Relaxed structures: amorphous SiO2/HfO2 with an oxide layer of 75% Sc and 25% Cs

Each slab has the added oxide between SiO2 below and HfO2 above. Learned potentials melted, quenched and relaxed it. DFT then relaxed only its middle, for up to 12 steps.

A slab (Cs2Hf24O106Sc6Si24), relaxed in r2SCAN:
162
Lattice="10.5 0 0 0 10.5 0 0 0 29" pbc="T T F"
O 7.79 6.24 5.207
O 10.41 6.859 5.197
O 4.939 6.402 5.258
O 6.233 4.165 5.432
O 9.533 4.225 5.537
O 2.525 7.428 5.582
O 0.733 9.463 5.568
O 2.498 0.951 5.747
O 7.831 2.153 5.829
Si 6.339 5.727 5.762
Si 9.263 5.832 5.789
O 10.414 1.648 5.853
Si 0.988 7.881 5.917
O 5.089 1.95 5.991
Si 1.001 0.464 6.195
Si 6.422 2.822 6.299
Si 9.294 2.764 6.263
Si 3.802 6.824 6.374
Si 3.625 1.691 6.658
O 2.949 3.075 7.145
O 4.55 7.909 7.339
O 3.467 5.588 7.407
O 6.349 5.993 7.368
O 9.305 6.053 7.413
O 0.857 7.606 7.519
O 0.977 0.293 7.8
O 1.061 4.887 7.756
O 7.126 8.416 7.843
O 3.947 0.714 7.892
O 9.174 3.035 7.886
O 6.599 3.22 7.886
Si 2.572 4.368 8.019
Si 0.24 6.236 8.149
Si 5.906 7.375 8.074
O 9.079 9.995 8.532
O 6.504 0.295 8.637
Si 7.905 3.385 8.863
Si 7.565 9.588 8.862
Si 10.496 0.119 9.116
Si 4.992 0.676 9.13
O 8.05 4.904 9.436
O 2.972 4.062 9.557
O 10.276 6.355 9.726
O 5.75 7.257 9.691
O 4.917 2.155 9.764
O 7.929 2.399 10.11
O 4.506 10.077 10.264
O 7.559 9.143 10.402
Si 4.034 3.273 10.507
Si 8.947 5.685 10.493
Si 6.713 7.832 10.869
O 5.028 4.328 11.234
O 7.916 6.792 11.166
O 3.223 2.458 11.665
O 9.564 4.885 11.764
Si 4.557 9.612 11.818
Cs 0.185 8.398 12.042
O 5.775 8.512 12.014
O 3.24 8.866 12.398
O 4.708 0.456 12.75
Si 5.654 4.314 12.744
O 7.269 4.261 12.747
Cs 7.963 1.227 12.855
Si 3.926 1.889 13.024
Si 8.734 4.832 13.196
O 5.108 2.925 13.445
O 5.205 5.621 13.534
O 8.795 6.364 13.736
O 2.221 6.999 13.953
Si 3.043 8.377 13.964
O 2.74 1.775 14.101
O 9.278 3.842 14.357
O 4.541 8.298 14.629
O 2.322 9.515 14.832
O 10.037 8.891 15.04
O 7.088 8.213 15.125
Sc 5.68 6.482 15.168
O 1.477 3.77 15.293
Sc 2.077 5.686 15.408
Hf 8.917 7.37 15.425
Si 2.087 2.262 15.516
O 6.775 0.444 15.75
Hf 5.731 9.361 15.886
O 0.796 1.335 15.965
O 0.135 6.14 16.029
Sc 9.947 3.996 16.135
O 7.406 5.897 16.138
O 3.887 6.103 16.081
Sc 0.949 9.695 16.121
O 3.259 2.165 16.574
O 8.796 2.296 17.036
O 5.657 7.721 17.453
O 1.641 8.079 17.501
Sc 7.218 0.882 17.641
O 9.003 7.617 17.649
O 0.649 3.362 17.741
O 5.339 10.219 17.749
O 9.339 10.287 17.731
O 9.164 5.068 17.883
O 2.089 5.462 17.865
O 2.004 0.196 18.001
O 5.543 5.173 18.016
Hf 0.202 1.321 18.14
Hf 7.362 6.227 18.105
Hf 3.924 6.387 18.057
Hf 0.325 6.579 18.111
Sc 3.905 1.205 18.162
O 5.865 2.227 18.361
O 8.683 2.202 18.489
Hf 1.937 3.877 19.348
O 3.751 7.957 19.337
Hf 9.037 9.076 19.314
O 3.567 2.726 19.415
Hf 5.386 3.781 19.428
Hf 5.561 9.017 19.361
Hf 2 9.196 19.353
Hf 9.375 3.86 19.479
O 7.255 7.779 19.528
O 0.26 7.934 19.624
O 7.293 10.363 19.655
O 7.366 4.808 19.773
O 3.762 5.197 19.834
O 0.353 5.278 19.845
O 0.245 10.436 19.85
O 3.837 10.401 19.875
O 0.389 2.571 19.955
O 2.056 4.023 21.497
O 5.554 4.022 21.496
O 9.054 4.022 21.498
O 2.053 9.272 21.498
O 5.555 9.273 21.5
O 9.054 9.273 21.5
O 2.056 1.298 21.692
O 5.557 1.297 21.692
O 9.054 1.296 21.697
O 2.058 6.548 21.69
O 5.554 6.547 21.693
O 9.055 6.546 21.696
Hf 0.305 0.183 21.984
Hf 3.805 0.184 21.982
Hf 7.305 0.183 21.986
Hf 0.306 5.434 21.981
Hf 3.805 5.433 21.981
Hf 7.304 5.434 21.981
Hf 2.056 2.77 23.08
Hf 5.556 2.768 23.08
Hf 9.055 2.769 23.081
Hf 2.057 8.018 23.08
Hf 5.555 8.018 23.082
Hf 9.056 8.018 23.082
O 0.306 1.621 23.507
O 3.807 1.621 23.506
O 7.304 1.621 23.511
O 0.306 4.06 23.451
O 3.805 4.061 23.453
O 7.301 4.06 23.452
O 0.308 6.868 23.506
O 3.806 6.871 23.509
O 7.304 6.872 23.506
O 0.305 9.308 23.454
O 3.801 9.312 23.452
O 7.305 9.311 23.457

A slab (Cs2Hf24O106Sc6Si24), relaxed in r2SCAN:
162
Lattice="10.5 0 0 0 10.5 0 0 0 29" pbc="T T F"
O 1.726 0.815 5.173
O 8.563 4.352 5.227
O 8.873 7.211 5.306
O 9.904 9.843 5.294
O 4.494 1.259 5.372
O 7.326 1.817 5.497
O 9.898 2.016 5.531
O 2.766 3.223 5.554
Si 0.227 0.651 5.835
O 5.592 3.574 5.778
O 6.58 5.995 5.835
Si 2.967 1.622 5.865
Si 8.563 2.838 5.912
Si 8.208 5.837 5.883
Si 5.797 2.002 6.04
O 1.761 5.754 6.059
Si 9.53 8.482 6.122
Si 2.728 4.519 6.508
Si 5.654 4.928 6.644
O 0.451 7.987 6.676
O 4.114 5.325 6.769
Si 1.43 6.865 7.21
O 8.553 8.902 7.335
O 0.432 0.506 7.451
O 2.876 1.287 7.459
O 8.455 3.114 7.526
O 8.64 5.703 7.453
O 5.712 1.647 7.611
O 2.737 7.598 7.84
O 2.188 3.916 7.923
O 6.353 4.644 8.09
Si 7.969 4.474 8.3
Si 1.719 0.686 8.434
O 0.811 6.047 8.462
Si 8.082 9.222 8.833
O 6.681 10.021 8.753
O 2.329 9.823 8.88
Si 5.987 0.96 9.034
Si 1.673 4.848 9.175
Si 2.759 8.348 9.258
O 1.514 1.679 9.666
O 7.589 7.845 9.691
O 4.543 0.909 9.767
O 8.223 4.465 9.85
O 9.234 9.78 9.866
O 4.178 8.357 10.039
O 6.984 1.715 10.082
O 0.623 4.088 10.129
O 2.938 5.241 10.079
O 9.566 2.06 10.207
O 1.626 8.052 10.413
Si 0.544 2.55 10.626
Si 8.25 1.886 11.079
O 5.786 4.468 11.15
Si 7.356 4.548 11.226
Si 3.988 0.731 11.276
Si 7.383 7.5 11.277
O 2.51 0.04 11.45
Sc 3.896 4.252 11.468
Si 9.303 9.708 11.52
Si 4.544 8.553 11.63
Si 1.841 9.073 11.677
O 7.833 6.011 11.763
O 5.867 7.675 11.844
O 4.976 10.107 11.948
O 8.561 0.581 12.033
O 3.874 2.157 12.008
O 7.95 3.211 12.008
O 8.41 8.482 12.076
O 0.307 9.431 12.132
O 0.879 2.436 12.176
O 3.111 8.302 12.454
O 2.814 4.403 13.121
Cs 10.475 5.766 13.245
Sc 2.365 2.39 13.538
O 5.264 5.898 14.202
Cs 6.777 1.929 14.474
O 3.9 2.905 14.945
Hf 3.773 4.961 14.898
O 1.75 1.409 15.158
O 7.777 4.834 15.245
O 2.176 5.976 15.569
O 4.67 0.067 15.831
Sc 6.411 6.267 15.836
O 0.068 7.627 16.194
O 7.172 8.274 16.156
O 9.237 2.355 16.414
Hf 3.597 1.632 16.506
Si 1.007 6.381 16.613
O 4.852 4.97 16.68
O 4.536 7.495 16.674
Sc 0.604 1.426 16.774
Hf 8.709 4.346 16.834
O 0.04 5.09 16.838
Hf 5.496 9.182 16.899
Sc 9.07 8.559 17.111
O 2.049 2.862 17.446
O 9.769 10.438 17.356
O 5.121 2.293 17.588
O 7.713 6.012 17.601
O 2.342 0.322 17.736
Sc 8.438 1.303 17.982
O 6.995 10.338 17.97
Hf 4.004 6.067 18.073
O 1.804 6.625 18.065
O 7.678 3.266 18.348
O 4.567 9.41 18.806
O 9.379 7.751 18.937
O 10.205 2.624 19.006
O 5.522 6.607 19.039
O 3.797 4.15 19.217
Hf 1.793 3.271 19.348
Hf 5.449 2.991 19.393
Hf 7.488 6.6 19.501
Hf 2.821 10.298 19.536
O 9.36 5.394 19.85
Hf 0.509 6.866 19.754
Hf 6.102 10.286 19.809
O 4.539 1.224 19.925
Hf 8.786 3.555 20.08
O 1.911 1.498 20.236
O 7.201 1.587 20.177
O 1.459 5.07 20.223
O 1.738 8.559 20.16
O 6.944 4.708 20.279
O 7.005 8.525 20.252
O 0.301 3.255 21.887
O 5.551 3.255 21.893
O 0.299 6.757 21.889
O 5.548 6.758 21.894
O 0.298 10.255 21.888
O 5.547 10.256 21.894
O 2.829 3.256 22.087
O 8.078 3.257 22.091
O 2.827 6.756 22.087
O 8.076 6.759 22.091
O 2.826 10.256 22.088
O 8.075 10.257 22.091
Hf 1.715 1.506 22.371
Hf 6.965 1.507 22.379
Hf 1.716 5.004 22.372
Hf 6.966 5.007 22.377
Hf 1.714 8.506 22.372
Hf 6.963 8.508 22.381
Hf 4.301 3.255 23.477
Hf 9.553 3.256 23.475
Hf 4.299 6.755 23.478
Hf 9.552 6.757 23.475
Hf 4.298 10.256 23.478
Hf 9.552 10.256 23.475
O 0.347 1.507 23.843
O 0.347 5.004 23.843
O 5.596 5.005 23.848
O 0.347 8.507 23.846
O 3.154 1.507 23.901
O 5.595 1.506 23.851
O 8.406 1.507 23.904
O 3.155 5.006 23.902
O 8.408 5.009 23.903
O 3.154 8.506 23.9
O 5.595 8.506 23.853
O 8.407 8.508 23.904

A slab (Cs2Hf24O106Sc6Si24), relaxed in r2SCAN:
162
Lattice="10.5 0 0 0 10.5 0 0 0 29" pbc="T T F"
O 9.453 1.031 5.284
O 2.692 1.472 5.296
O 0.976 9.902 5.276
O 3.265 4.152 5.518
O 4.354 6.725 5.542
O 9.105 8.671 5.482
O 3.424 9.337 5.469
O 8.498 3.562 5.665
Si 9.963 10.041 5.795
O 0.69 3.065 5.914
Si 2.359 10.477 5.891
Si 2.338 2.895 6.046
O 5.934 4.643 5.954
O 8.193 6.123 6.009
Si 9.647 2.476 6.078
Si 4.397 5.188 6.157
Si 4.208 8.184 6.289
Si 7.524 4.675 6.394
Si 8.807 7.499 6.615
O 5.645 8.907 6.567
O 9.979 10.101 7.417
O 2.252 0.192 7.523
O 10.143 7.243 7.479
O 9.347 2.107 7.642
O 2.799 2.696 7.603
O 3.351 7.867 7.642
O 3.961 5.355 7.725
O 7.769 8.031 7.722
O 7.481 0.161 7.769
Si 6.704 9.219 7.752
O 7.533 4.379 7.98
Si 9.003 0.622 8.199
Si 2.952 1.328 8.467
Si 3.072 6.487 8.477
O 1.5 6.109 8.611
O 4.458 0.77 8.731
Si 0.029 6.675 8.909
O 5.892 9.148 9.175
Si 8.109 4.589 9.512
O 9.323 5.716 9.461
O 9.288 0.725 9.799
O 3.817 6.814 9.841
O 2.208 1.24 9.915
O 0.321 7.901 9.91
Si 5.078 10.355 9.896
O 8.745 3.251 10.104
O 6.902 5.021 10.563
O 6.155 0.691 10.743
O 3.853 9.925 10.848
Si 9.337 1.968 10.917
Si 2.499 0.275 11.22
Si 1.053 8.011 11.345
Si 3.842 6.647 11.45
Cs 7.471 8.027 11.541
O 4.341 5.049 11.583
O 1.4 9.586 11.552
O 0.17 2.265 11.725
O 2.216 6.962 11.749
Si 5.88 4.594 11.817
O 8.212 1.561 12.041
O 5.947 2.982 12.035
Si 6.604 1.508 12.055
O 4.777 7.565 12.288
O 10.311 7.613 12.316
O 2.663 1.107 12.57
O 6.385 5.332 13.186
O 6.194 0.594 13.344
Sc 1.384 2.338 13.39
Si 10.451 6.849 13.758
O 0.371 5.308 13.932
O 8.861 6.823 14.215
Cs 3.674 8.975 14.414
O 8.209 9.545 14.39
Sc 10.298 9.652 14.43
O 0.254 1.06 14.504
O 0.816 7.963 14.576
Si 7.052 0.198 14.676
Si 6.356 5.134 14.798
O 2.47 3.156 14.872
O 7.747 1.562 15.217
O 7.675 4.262 15.176
O 5.228 4.092 15.339
Sc 9.514 4.934 15.37
O 6.385 6.542 15.702
Sc 8.107 7.808 15.787
O 6.079 10.037 15.779
Sc 9.574 1.387 16.13
Hf 3.524 3.424 16.437
O 9.995 9.786 16.41
O 10.007 3.324 16.455
Sc 6.65 2.917 16.58
O 9.656 6.57 16.556
O 4.918 1.976 16.944
O 4.299 5.186 17.53
O 7.288 8.396 17.637
O 7.422 1.236 17.711
O 2.28 2.171 17.658
O 1.857 4.828 17.668
O 7.014 4.74 17.788
O 1.863 8.373 17.779
O 4.75 8.367 17.767
Hf 5.858 10.21 17.799
Hf 5.743 6.496 17.928
Hf 0.654 6.577 17.936
O 10.265 1.284 18.082
Hf 0.492 3.283 18.283
Hf 0.357 9.804 18.348
O 9.997 5.176 18.764
O 9.972 7.979 18.791
O 4.227 10.443 19.013
Hf 3.262 8.47 19.245
Hf 3.205 1.68 19.388
Hf 8.141 4.646 19.437
Hf 3.227 5.004 19.371
Hf 8.404 1.391 19.451
O 4.256 3.282 19.501
Hf 8.165 8.463 19.456
O 9.473 3.046 19.625
O 4.414 6.671 19.582
O 7.168 6.603 19.722
O 6.85 10.075 19.736
O 9.39 10.117 19.721
O 1.811 6.631 19.768
O 1.791 10.138 19.778
O 7.036 3.011 19.929
O 1.713 3.188 19.931
O 2.893 1.384 21.514
O 8.144 1.383 21.516
O 2.893 4.878 21.512
O 8.142 4.88 21.517
O 2.891 8.383 21.509
O 8.14 8.381 21.515
O 0.365 1.386 21.71
O 5.615 1.379 21.704
O 0.363 4.882 21.708
O 5.614 4.876 21.709
O 0.363 8.383 21.71
O 5.613 8.377 21.706
Hf 1.482 3.134 21.998
Hf 6.732 3.128 21.997
Hf 1.477 6.632 21.994
Hf 6.728 6.628 21.997
Hf 1.479 10.134 21.996
Hf 6.73 10.129 21.997
Hf 4.147 1.377 23.098
Hf 9.396 1.383 23.101
Hf 4.144 4.875 23.098
Hf 9.395 4.88 23.101
Hf 4.141 8.377 23.095
Hf 9.392 8.381 23.1
O 0.044 3.134 23.527
O 2.852 3.132 23.473
O 5.294 3.124 23.523
O 8.101 3.131 23.474
O 0.04 6.63 23.523
O 2.848 6.633 23.465
O 5.288 6.626 23.521
O 8.097 6.634 23.472
O 0.04 10.133 23.521
O 2.849 10.129 23.469
O 5.291 10.128 23.519
O 8.098 10.131 23.472

A slab (Cs2Hf24O106Sc6Si24), relaxed in r2SCAN:
162
Lattice="10.5 0 0 0 10.5 0 0 0 29" pbc="T T F"
O 9.097 1.572 5.157
O 8.231 4.339 5.246
O 7.171 6.848 5.248
O 8.261 9.441 5.303
O 0.413 10.182 5.547
Si 9.341 0.075 5.809
Si 8.939 3.014 5.949
O 5.529 4.785 5.918
Si 7.1 5.345 5.928
Si 7.196 8.347 5.935
O 3.192 10.084 5.898
O 5.653 8.899 5.953
O 5.599 0.946 6.132
O 2.897 3.779 6.371
O 10.487 3.394 6.46
Si 4.717 10.113 6.518
Si 1.708 10.411 6.53
O 1.726 1.472 6.969
O 7.702 2.66 6.973
Si 1.526 3.075 7.034
Si 4.393 4.19 6.976
Si 6.295 1.896 7.27
O 9.164 0.213 7.426
O 7.541 5.536 7.487
O 7.702 8.119 7.465
O 5.116 2.912 7.672
O 1.435 9.415 7.787
O 4.487 10.1 8.127
O 4.138 5.215 8.209
Si 7.386 6.855 8.431
O 6.744 0.899 8.461
O 1.603 3.578 8.567
Si 8.28 0.438 8.747
O 3.564 7.766 8.737
O 5.848 6.997 8.93
Si 4.369 6.451 9.165
Si 4.157 9.16 9.374
Si 1.431 9.875 9.38
O 1.402 0.98 9.691
O 9.087 1.462 9.691
O 8.307 6.661 9.714
O 7.949 9.655 9.719
Si 1.11 3.995 10.03
O 0.289 9.006 10.129
O 2.841 9.623 10.149
O 10.034 3.792 10.264
O 1.485 5.535 10.324
O 5.372 9.129 10.412
O 4.04 1.659 10.638
O 3.986 6.159 10.726
Si 2.449 1.576 10.837
Si 9.259 2.501 10.912
Si 6.871 9.499 10.943
O 1.948 3.115 11.078
O 7.769 3.065 11.286
Si 8.248 6.84 11.316
Si 2.5 6.197 11.386
Si 0.357 8.258 11.572
O 9.801 7.018 11.743
O 1.863 7.639 11.731
O 7.397 8.159 11.751
O 6.755 0.282 11.893
Sc 5.439 1.814 12.007
O 7.59 5.595 12.116
O 2.11 0.812 12.232
O 9.976 2.056 12.284
Si 7.466 4.015 12.599
O 2.583 5.439 12.828
O 0.022 9.235 12.791
O 6.002 3.519 12.995
O 4.364 1.174 13.594
Si 2.768 1.169 13.654
O 8.551 3.836 13.807
Sc 10.38 3.003 13.984
O 2.121 2.564 14.235
Si 1.97 5.68 14.283
O 1.638 7.263 14.604
Sc 0.642 9.108 14.57
O 2.137 0.011 14.669
O 0.747 4.74 14.721
Cs 7.369 0.746 14.79
Cs 7.89 6.578 15.02
O 3.049 5.434 15.537
O 9.516 9.157 15.743
O 0.129 2.353 16
Sc 2.153 3.358 16.077
O 4.12 8.831 16.233
Hf 2.734 7.351 16.407
Sc 2.822 10.426 16.555
O 3.514 1.808 16.711
O 1.438 8.85 16.685
Hf 10.027 9.264 17.6
O 8.891 0.494 17.695
O 1.444 6.54 17.81
O 6.106 0.428 17.896
O 1.005 0.463 17.912
Hf 10.148 2.13 17.949
O 1.091 3.8 17.949
O 8.992 3.913 17.876
O 9.306 7.244 17.899
O 6.193 3.815 18.049
O 3.721 4.026 17.962
O 6.382 7.125 17.963
Sc 5.2 8.983 18.051
Hf 4.899 2.16 18.213
Hf 10.184 5.481 18.348
O 3.828 7.312 18.277
Hf 5.011 5.544 18.55
O 3.589 10.095 18.551
Hf 7.561 0.372 19.387
O 8.754 9.157 19.405
Hf 2.378 3.777 19.541
Hf 7.638 3.771 19.515
Hf 7.73 7.381 19.471
Hf 2.123 0.382 19.592
O 3.472 2.042 19.632
O 8.728 2.066 19.621
Hf 2.26 7.105 19.584
O 8.752 5.571 19.788
O 1.283 8.95 19.905
O 6.239 9.014 19.918
O 0.939 2.115 19.956
O 6.203 2.059 19.973
O 0.935 5.521 20.022
O 3.525 5.5 19.98
O 6.259 5.514 20.057
O 2.151 0.282 21.653
O 7.403 0.29 21.66
O 2.154 3.786 21.654
O 7.404 3.78 21.659
O 2.153 7.284 21.658
O 7.402 7.285 21.659
O 4.875 0.286 21.849
O 10.124 0.284 21.848
O 4.876 3.784 21.852
O 10.126 3.786 21.851
O 4.877 7.284 21.853
O 10.124 7.285 21.852
Hf 0.74 2.035 22.135
Hf 5.993 2.035 22.145
Hf 0.741 5.536 22.14
Hf 5.99 5.534 22.142
Hf 0.741 9.035 22.139
Hf 5.99 9.036 22.14
Hf 3.404 0.283 23.238
Hf 8.656 0.284 23.243
Hf 3.403 3.782 23.241
Hf 8.656 3.783 23.244
Hf 3.405 7.283 23.242
Hf 8.655 7.284 23.242
O 2.11 2.035 23.608
O 7.361 2.038 23.622
O 2.11 5.535 23.615
O 7.361 5.536 23.615
O 2.11 9.038 23.613
O 7.36 9.038 23.613
O 4.551 2.032 23.667
O 9.804 2.033 23.663
O 4.551 5.533 23.666
O 9.802 5.534 23.666
O 4.551 9.034 23.664
O 9.802 9.035 23.666

A slab (Cs2Hf24O106Sc6Si24), relaxed in r2SCAN:
162
Lattice="10.5 0 0 0 10.5 0 0 0 29" pbc="T T F"
O 8.393 4.509 5.096
O 8.244 7.063 5.086
O 7.973 9.884 5.171
O 0.347 5.81 5.308
O 7.394 2.097 5.439
O 5.726 4.216 5.571
O 3.001 4.612 5.6
Si 9.213 5.822 5.623
O 9.852 1.128 5.774
Si 8.248 0.815 5.947
Si 7.237 3.66 5.875
Si 8.273 8.459 5.928
O 0.649 3.451 6.018
Si 1.443 4.853 6.111
O 4.195 2.248 6.207
Si 4.308 3.884 6.295
O 9.821 8.393 6.364
Si 0.405 1.994 6.655
O 1.873 1.411 6.905
O 9.158 5.789 7.249
O 1.326 9.439 7.174
Si 3.43 1.327 7.295
O 7.431 8.527 7.343
O 3.8 10.243 7.4
O 7.784 0.582 7.501
O 7.485 3.846 7.488
O 1.698 5.361 7.641
Si 0.031 8.687 7.767
O 4.382 4.26 7.898
O 3.086 7.684 7.962
Si 2.68 9.255 8.022
O 10.147 2.132 8.05
Si 8.338 4.94 8.346
Si 7.905 9.722 8.382
Si 1.965 6.646 8.581
O 0.535 7.417 8.637
O 9.495 9.501 8.711
O 3.798 1.893 8.767
O 7.27 5.88 9.097
Si 4.192 3.405 9.315
O 9.375 4.284 9.404
Si 9.85 2.725 9.455
O 2.282 9.724 9.517
O 7.287 9.64 9.858
O 8.661 1.832 10.061
O 2.124 6.241 10.129
O 0.714 2.499 10.222
O 5.599 3.343 10.185
O 3.063 4.006 10.28
Si 6.937 6.497 10.556
O 5.51 7.294 10.624
O 8.22 7.457 10.918
Sc 0.079 7.547 11.117
Si 2.598 9.893 11.098
O 4.179 9.589 11.311
Si 2.208 4.965 11.42
Si 7.889 9.229 11.395
O 2.119 0.866 11.616
Si 8.489 1.665 11.647
Si 6.246 3.75 11.634
O 6.827 5.259 11.595
Si 1.075 2.121 11.756
O 1.655 8.777 11.826
O 9.535 9.195 11.775
Si 5.103 8.322 11.858
O 7.786 0.32 12.055
O 7.56 2.893 12.128
O 0.93 6.054 12.13
O 10.025 1.671 12.317
O 1.539 3.584 12.255
O 6.578 8.804 12.343
O 3.372 5.343 12.519
O 5.173 3.513 12.806
O 4.289 7.748 13.101
Sc 2.099 7.441 13.482
Sc 10.371 10.113 13.539
Si 4.193 4.508 13.693
O 0.272 8.149 14.127
O 1.235 1.161 14.154
Cs 5.855 0.701 14.305
Cs 9.898 4.308 14.29
O 5.22 5.538 14.464
O 3.371 3.47 14.647
O 8.909 9.827 14.784
O 2.679 6.203 14.892
O 2.954 8.894 14.892
O 8.228 6.512 15.19
Sc 4.346 7.41 15.211
Hf 2.252 2.015 15.576
Hf 9.324 8.131 15.63
O 7.227 3.599 15.816
Hf 6.665 5.528 15.972
O 3.586 0.705 16.481
O 5.916 7.517 16.471
O 1.33 3.459 16.66
Sc 2.553 5.396 16.665
Hf 2.277 9.401 16.655
O 1.121 0.657 16.785
O 0.507 8.51 16.82
O 4.593 4.872 17
O 3.227 7.474 17.198
O 6.147 0.973 17.329
O 0.566 5.976 17.311
Hf 7.454 2.461 17.398
O 8.816 1.04 17.453
O 8.639 8.069 17.709
O 7.305 5.784 17.893
O 9.085 3.666 18.136
Hf 4.561 0.542 18.34
Hf 10.488 0.967 18.303
Sc 6.728 7.685 18.324
Hf 0.547 4.246 18.468
Hf 10.431 7.538 18.568
O 2.949 9.683 18.584
O 2.529 4.727 18.698
O 6.554 3.428 18.938
Hf 4.452 4.3 18.884
O 4.241 2.291 19.095
Hf 3.59 7.826 19.183
O 0.108 9.72 19.215
O 5.39 9.16 19.262
O 5.05 6.276 19.439
O 0.624 2.425 19.545
Hf 7.995 4.812 19.495
O 10.024 5.693 19.615
O 1.698 7.244 19.695
O 7.446 6.69 20.536
O 9.683 7.905 20.771
O 9.068 3.751 20.98
O 4.036 4.268 21.108
O 6.667 0.886 21.218
O 9.374 0.991 21.246
O 6.564 4.333 21.227
O 4.104 7.738 21.233
Hf 10.461 9.798 21.183
O 4.053 0.888 21.268
Hf 0.612 6.357 21.434
O 1.282 4.361 21.451
Hf 5.544 2.615 21.604
Hf 5.65 6.148 21.634
Hf 0.211 2.559 21.711
O 1.354 0.702 21.776
Hf 5.45 9.827 21.947
O 1.375 8.305 21.981
Hf 8.225 7.569 22.306
O 6.249 8.096 22.436
Hf 8.136 4.261 22.629
O 9.528 5.994 22.642
O 8.964 9.469 22.744
Hf 8.004 0.948 22.782
Hf 2.83 4.363 22.754
Hf 2.929 1.084 22.915
Hf 3.07 7.71 22.891
O 4.177 2.685 23.144
O 6.897 2.7 23.112
O 7.098 5.935 23.131
O 4.255 5.976 23.153
O 1.8 6.119 23.195
O 9.373 2.618 23.264
O 1.699 2.693 23.316
O 3.631 9.665 23.339
O 6.387 0.005 23.522

A slab (Cs2Hf24O106Sc6Si24), relaxed in r2SCAN:
162
Lattice="10.5 0 0 0 10.5 0 0 0 29" pbc="T T F"
O 4.413 2.258 5.2
O 3.94 5.146 5.251
O 2.058 3.404 5.389
O 4.41 7.723 5.505
O 5.436 10.142 5.592
O 2.868 0.084 5.661
Si 3.628 3.621 5.734
O 1.858 6.798 5.66
O 9.622 7.086 5.709
Si 4.308 0.776 5.949
O 0.536 1.276 5.898
O 7.02 7.79 5.866
Si 3.434 6.524 5.987
O 0.703 9.109 6.079
O 10.113 3.799 6.23
Si 5.616 8.594 6.156
Si 0.883 2.815 6.318
O 7.891 5.193 6.339
Si 0.564 7.515 6.337
Si 1.424 10.497 6.398
Si 8.194 6.815 6.46
Si 8.693 3.921 7.003
O 8.135 2.381 7.051
O 3.928 3.719 7.323
O 4.317 1.161 7.541
O 3.536 6.479 7.596
O 1.507 2.741 7.835
O 5.439 8.671 7.772
O 0.491 7.145 7.933
O 1.609 0.13 8.02
O 8.406 7.182 8.04
O 6.822 0.281 8.069
Si 7.302 1.797 8.335
Si 4.563 2.6 8.278
O 6.127 2.892 8.376
O 8.848 4.271 8.564
Si 1.221 1.483 8.822
Si 6.03 9.64 8.923
O 10.115 1.414 8.99
Si 9.74 7.282 8.979
Si 3.592 6.399 9.248
O 9.829 8.734 9.678
O 4.019 2.736 9.777
O 4.907 5.554 9.775
O 7.781 1.867 9.853
O 2.216 5.799 9.944
O 3.71 7.869 9.919
O 7.283 9.251 9.973
O 4.895 10.082 9.996
Si 8.857 4.62 10.111
O 9.593 6.086 10.108
O 1.759 1.688 10.303
Si 9.313 1.777 10.326
O 7.325 4.578 10.606
Si 8.748 9.376 10.716
O 9.626 3.313 10.819
Si 2.954 2.563 10.961
Si 5.944 5.328 11.039
Si 4.066 9.028 10.972
O 9.238 0.406 11.216
Si 2.006 5.459 11.546
O 2.398 3.885 11.642
O 6.438 6.728 11.646
O 2.792 9.782 11.611
O 8.797 8.494 12.043
O 3.581 1.703 12.153
O 5.27 4.506 12.281
O 0.574 5.529 12.311
O 4.911 8.639 12.305
O 3.021 6.363 12.404
Cs 6.493 1.711 12.46
Si 2.832 0.394 12.819
Hf 7.58 7.4 13.093
O 1.343 0.644 13.266
O 8.654 5.759 13.276
Si 10.075 5.019 13.501
O 9.808 3.446 13.557
Sc 4.339 5.685 13.59
O 7.037 9.427 13.854
O 3.921 0.107 14.006
Sc 0.096 1.771 14.231
Hf 5.051 9.034 14.228
O 5.82 6.891 14.467
O 8.849 0.955 14.884
O 0.143 5.48 15.014
O 8.323 7.604 15.195
O 3.471 8.179 15.206
O 3.286 5.274 15.354
O 1.272 2.615 15.47
Hf 8.253 9.758 15.508
Cs 7.53 3.375 15.781
O 10.124 9.059 16.138
Sc 1.607 4.268 16.186
Sc 9.929 6.941 16.238
O 6.258 9.085 16.186
Sc 6.764 6.967 16.358
Hf 3.357 6.893 16.558
O 8.335 5.835 17.156
O 1.466 6.447 17.188
O 5.091 6.001 17.258
O 8.234 10.441 17.625
O 1.159 0.633 17.661
O 4.702 0.561 17.655
O 4.166 8.447 18.005
Sc 2.891 10.123 18.047
O 1.656 3.608 18.106
Hf 5.926 9.42 18.129
Hf 10.294 9.654 18.06
O 9.784 7.695 18.418
O 7.003 7.775 18.397
O 6.72 2.546 18.629
O 9.665 2.668 18.802
O 4.241 3.567 18.802
O 1.538 8.751 18.776
Hf 1.042 2.109 19.069
Hf 4.764 5.36 19.097
Hf 8.302 6.374 19.091
Hf 8.222 1.43 19.168
Hf 4.94 1.808 19.203
Hf 1.144 6.812 19.211
O 6.413 0.198 19.724
O 9.943 0.238 19.744
O 2.997 0.799 19.652
O 10.086 5.599 19.748
O 2.927 5.923 19.655
O 6.631 5.398 19.752
O 1.246 1.655 21.35
O 4.747 1.653 21.347
O 8.247 1.653 21.348
O 1.246 6.906 21.357
O 4.745 6.904 21.352
O 8.251 6.902 21.355
O 1.248 4.38 21.549
O 4.747 4.379 21.548
O 8.25 4.378 21.547
O 1.248 9.628 21.547
O 4.749 9.627 21.544
O 8.252 9.626 21.547
Hf 2.999 0.242 21.832
Hf 6.501 0.24 21.832
Hf 10 0.242 21.834
Hf 2.998 5.494 21.84
Hf 6.499 5.491 21.838
Hf 9.998 5.494 21.841
Hf 1.247 2.906 22.936
Hf 4.748 2.904 22.933
Hf 8.248 2.904 22.933
Hf 1.248 8.158 22.94
Hf 4.749 8.157 22.936
Hf 8.251 8.156 22.938
O 3 1.611 23.303
O 6.498 1.612 23.301
O 9.995 1.61 23.306
O 3.004 6.862 23.312
O 6.496 6.863 23.307
O 9.996 6.861 23.316
O 2.997 4.052 23.363
O 6.498 4.052 23.361
O 9.998 4.051 23.363
O 2.998 9.304 23.36
O 6.5 9.304 23.359
O 10.001 9.303 23.363
